Relaxed structures: Fm-3m TaN(100) on Fm-3m Li2O(111)

7 cells of TaN(100) on 8 of Li2O(111), with [011] along [10-1]; the film is strained by +4.0% and +2.9% in the plane and −1.2% along its normal. The learned potential PET-MAD placed the film on the substrate, for up to three pairs of terminations. DFT then relaxed up to 6 Å on each side of the interface, with the rest of the substrate held and the rest of the film rigid, and the same atoms of each slab alone.

The interface (112 Li, 42 N, 56 O and 42 Ta atoms), relaxed in r2SCAN+rVV10:
252
Lattice="3.2277 0 0 0 22.3624 0 0 0 43.2" pbc="T T F"
Li 0.002 1.861 6.502
Li 1.616 4.657 6.502
Li 0.002 7.452 6.502
Li 1.616 10.247 6.502
Li 0.002 13.042 6.502
Li 1.616 15.838 6.502
Li 0.002 18.633 6.502
Li 1.616 21.428 6.502
O 0.003 -0.001 7.129
O 1.616 2.794 7.129
O 0.003 5.589 7.129
O 1.616 8.385 7.129
O 0.003 11.18 7.129
O 1.616 13.975 7.129
O 0.003 16.771 7.129
O 1.616 19.566 7.129
Li 1.618 0.932 7.788
Li 0.004 3.727 7.788
Li 1.618 6.522 7.788
Li 0.004 9.318 7.788
Li 1.618 12.113 7.788
Li 0.004 14.908 7.788
Li 1.618 17.704 7.788
Li 0.004 20.499 7.788
Li 1.614 2.793 9.1
Li 0 5.588 9.1
Li 1.614 8.383 9.1
Li 0 11.179 9.1
Li 1.614 13.974 9.1
Li 0 16.769 9.1
Li 1.614 19.565 9.1
Li 0 22.36 9.1
O 1.619 0.931 9.757
O 0.005 3.727 9.757
O 1.619 6.522 9.757
O 0.005 9.317 9.757
O 1.619 12.112 9.757
O 0.005 14.908 9.757
O 1.619 17.703 9.757
O 0.005 20.498 9.757
Li 0.001 1.862 10.404
Li 1.615 4.657 10.404
Li 0.001 7.452 10.404
Li 1.615 10.248 10.404
Li 0.001 13.043 10.404
Li 1.615 15.838 10.404
Li 0.001 18.634 10.404
Li 1.615 21.429 10.404
Li 1.614 0.932 11.709
Li 0 3.727 11.709
Li 1.614 6.522 11.709
Li 0 9.318 11.709
Li 1.614 12.113 11.709
Li 0 14.908 11.709
Li 1.614 17.704 11.709
Li 0 20.499 11.709
O 0 1.863 12.368
O 1.614 4.659 12.368
O 0 7.454 12.368
O 1.614 10.249 12.368
O 0 13.045 12.368
O 1.614 15.84 12.368
O 0 18.635 12.368
O 1.614 21.431 12.368
Li 0 0 13.027
Li 1.614 2.795 13.027
Li 0 5.591 13.027
Li 1.614 8.386 13.027
Li 0 11.181 13.027
Li 1.614 13.976 13.027
Li 0 16.772 13.027
Li 1.614 19.567 13.027
Li 0 1.863 14.344
Li 1.614 4.659 14.344
Li 0 7.454 14.344
Li 1.614 10.249 14.344
Li 0 13.045 14.344
Li 1.614 15.84 14.344
Li 0 18.635 14.344
Li 1.614 21.431 14.344
O 0 0 15.003
O 1.614 2.795 15.003
O 0 5.591 15.003
O 1.614 8.386 15.003
O 0 11.181 15.003
O 1.614 13.976 15.003
O 0 16.772 15.003
O 1.614 19.567 15.003
Li 1.614 0.932 15.662
Li 0 3.727 15.662
Li 1.614 6.522 15.662
Li 0 9.318 15.662
Li 1.614 12.113 15.662
Li 0 14.908 15.662
Li 1.614 17.704 15.662
Li 0 20.499 15.662
Li 0 0 16.98
Li 1.614 2.795 16.98
Li 0 5.591 16.98
Li 1.614 8.386 16.98
Li 0 11.181 16.98
Li 1.614 13.976 16.98
Li 0 16.772 16.98
Li 1.614 19.567 16.98
O 1.614 0.932 17.639
O 0 3.727 17.639
O 1.614 6.522 17.639
O 0 9.318 17.639
O 1.614 12.113 17.639
O 0 14.908 17.639
O 1.614 17.704 17.639
O 0 20.499 17.639
Li 0 1.863 18.298
Li 1.614 4.659 18.298
Li 0 7.454 18.298
Li 1.614 10.249 18.298
Li 0 13.045 18.298
Li 1.614 15.84 18.298
Li 0 18.635 18.298
Li 1.614 21.431 18.298
Li 1.612 0.95 19.609
Li 0 3.735 19.597
Li 1.611 6.557 19.592
Li 3.226 9.295 19.601
Li 1.611 12.07 19.644
Li 3.226 14.911 19.613
Li 1.612 17.722 19.628
Li 3.221 20.479 19.634
O 1.611 4.654 20.233
O 3.225 7.448 20.209
O 0 1.834 20.276
O 1.61 10.245 20.296
O 3.224 13.016 20.275
O 1.614 15.856 20.28
O 3.219 18.646 20.279
O 1.609 21.475 20.339
Li 3.222 0 20.864
Li 1.617 2.811 20.901
Li 3.222 5.604 20.866
Li 1.609 13.971 20.88
Li 0.002 16.768 20.939
Li 1.61 8.429 20.95
Li 3.223 11.03 21.007
Li 1.599 19.614 20.979
Li 3.222 7.419 22.126
Li 1.601 4.705 22.178
Li 3.22 13.079 22.175
Li 0.018 1.911 22.268
Li 1.611 15.848 22.291
Li 3.22 18.62 22.264
Li 1.574 21.538 22.519
O 1.61 2.849 22.797
O 1.609 8.188 22.822
O 1.602 13.933 22.778
O 3.219 5.596 22.862
Li 1.606 9.995 22.864
O 1.555 19.593 22.865
O 0.019 16.743 23.01
O 0.045 0.064 23.418
Li 3.199 3.845 23.414
O 3.218 11.096 23.401
Li 1.605 6.465 23.532
Li 3.207 14.876 23.489
Li 1.605 12.248 23.636
Li 3.132 20.475 23.567
Li 1.644 17.746 23.664
Li 1.667 1.225 23.76
Li 3.224 8.324 24.093
Ta 3.196 10.787 25.49
N 1.588 7.195 25.572
N 1.614 12.182 25.585
N 1.794 20.834 25.624
N 1.742 1.505 25.687
N 1.686 14.976 25.671
N 1.777 17.899 25.669
N 1.663 4.44 25.76
Ta 0.14 22.338 25.822
Ta 0.141 16.436 25.979
Ta 0.226 19.365 26.034
Ta 0.118 2.971 26.075
Ta 3.212 5.936 26.057
Ta 0.029 13.519 26.061
Ta 1.596 8.793 26.744
N 3.201 9.953 27.781
Ta 1.561 11.528 27.792
Ta 1.513 1.531 27.934
Ta 1.518 20.897 27.899
N 3.121 0.019 28.037
Ta 1.565 4.601 28.044
Ta 1.529 14.767 28
Ta 1.514 17.798 27.952
N 3.119 3.048 28.13
N 3.18 6.087 28.069
N 3.161 13.12 28.092
N 3.116 16.276 28.078
N 3.104 19.347 28.097
N 1.614 8.082 29.964
N 1.64 11.273 30.03
N 1.732 1.616 30.095
Ta 3.227 6.652 30.086
Ta 0.022 9.566 30.143
N 1.743 14.542 30.13
N 1.734 17.728 30.109
N 1.736 20.869 30.081
N 1.609 4.874 30.193
Ta 0.163 0.071 30.252
Ta 0.149 3.159 30.27
Ta 0.159 12.963 30.251
Ta 0.179 16.146 30.26
Ta 0.173 19.31 30.26
N 2.92 0.125 32.318
Ta 1.334 1.718 32.277
N 2.92 3.32 32.318
Ta 1.334 4.912 32.277
N 2.92 6.515 32.318
Ta 1.334 8.107 32.277
N 2.92 9.709 32.318
Ta 1.334 11.301 32.277
N 2.92 12.904 32.318
Ta 1.334 14.496 32.277
N 2.92 16.099 32.318
Ta 1.334 17.691 32.277
N 2.92 19.293 32.318
Ta 1.334 20.885 32.277
N 1.654 1.731 34.41
N 1.654 4.925 34.41
N 1.654 8.12 34.41
N 1.654 11.315 34.41
N 1.654 14.509 34.41
N 1.654 17.704 34.41
N 1.654 20.898 34.41
Ta 0.027 0.124 34.519
Ta 0.027 3.318 34.519
Ta 0.027 6.513 34.519
Ta 0.027 9.708 34.519
Ta 0.027 12.902 34.519
Ta 0.027 16.097 34.519
Ta 0.027 19.291 34.519
Ta 1.396 1.696 36.464
Ta 1.396 4.89 36.464
Ta 1.396 8.085 36.464
Ta 1.396 11.28 36.464
Ta 1.396 14.474 36.464
Ta 1.396 17.669 36.464
Ta 1.396 20.863 36.464
N 3.036 0.106 36.763
N 3.036 3.301 36.763
N 3.036 6.495 36.763
N 3.036 9.69 36.763
N 3.036 12.884 36.763
N 3.036 16.079 36.763
N 3.036 19.274 36.763

The strained slab of Fm-3m TaN(100) alone (42 N and 42 Ta atoms), relaxed in r2SCAN+rVV10:
84
Lattice="3.2277 0 0 0 22.3624 0 0 0 25.6" pbc="T T F"
N 1.728 1.453 7.216
N 1.649 11.982 7.185
N 1.707 14.882 7.213
N 1.765 20.815 7.234
N 1.754 17.823 7.255
N 1.638 4.427 7.452
N 1.588 7.183 7.531
Ta 0.019 10.606 7.55
Ta 0.068 13.426 7.601
Ta 0.133 16.345 7.618
Ta 0.176 19.318 7.618
Ta 0.163 22.323 7.6
Ta 0.074 2.925 7.654
Ta 3.195 5.939 7.806
Ta 1.587 8.622 8.831
Ta 1.553 1.46 9.546
Ta 1.569 11.56 9.545
Ta 1.538 20.796 9.55
Ta 1.561 14.734 9.556
Ta 1.543 17.762 9.572
N 3.169 2.922 9.722
Ta 1.599 4.459 9.743
N 3.185 9.975 9.663
N 3.171 13.163 9.685
N 3.144 16.243 9.707
N 3.132 19.282 9.714
N 3.14 22.299 9.697
N 3.213 5.928 9.78
N 1.613 8.055 11.487
N 1.727 1.552 11.718
N 1.734 14.553 11.722
N 1.747 17.69 11.737
N 1.742 20.819 11.727
Ta 0.02 6.629 11.786
Ta 3.22 9.521 11.793
N 1.602 11.286 11.76
Ta 0.164 0.025 11.909
Ta 0.126 3.098 11.904
N 1.59 4.839 11.864
Ta 0.136 13.007 11.905
Ta 0.177 16.123 11.909
Ta 0.183 19.26 11.911
Ta 1.333 1.694 13.923
Ta 1.333 4.888 13.923
Ta 1.333 8.083 13.923
Ta 1.333 11.278 13.923
Ta 1.333 14.472 13.923
Ta 1.333 17.667 13.923
Ta 1.333 20.862 13.923
N 2.919 0.102 13.965
N 2.919 3.296 13.965
N 2.919 6.491 13.965
N 2.919 9.685 13.965
N 2.919 12.88 13.965
N 2.919 16.075 13.965
N 2.919 19.269 13.965
N 1.654 1.707 16.056
N 1.654 4.902 16.056
N 1.654 8.096 16.056
N 1.654 11.291 16.056
N 1.654 14.485 16.056
N 1.654 17.68 16.056
N 1.654 20.875 16.056
Ta 0.027 0.1 16.165
Ta 0.027 3.295 16.165
Ta 0.027 6.489 16.165
Ta 0.027 9.684 16.165
Ta 0.027 12.879 16.165
Ta 0.027 16.073 16.165
Ta 0.027 19.268 16.165
Ta 1.395 1.672 18.111
Ta 1.395 4.867 18.111
Ta 1.395 8.061 18.111
Ta 1.395 11.256 18.111
Ta 1.395 14.45 18.111
Ta 1.395 17.645 18.111
Ta 1.395 20.84 18.111
N 3.035 0.082 18.41
N 3.035 3.277 18.41
N 3.035 6.471 18.41
N 3.035 9.666 18.41
N 3.035 12.861 18.41
N 3.035 16.055 18.41
N 3.035 19.25 18.41
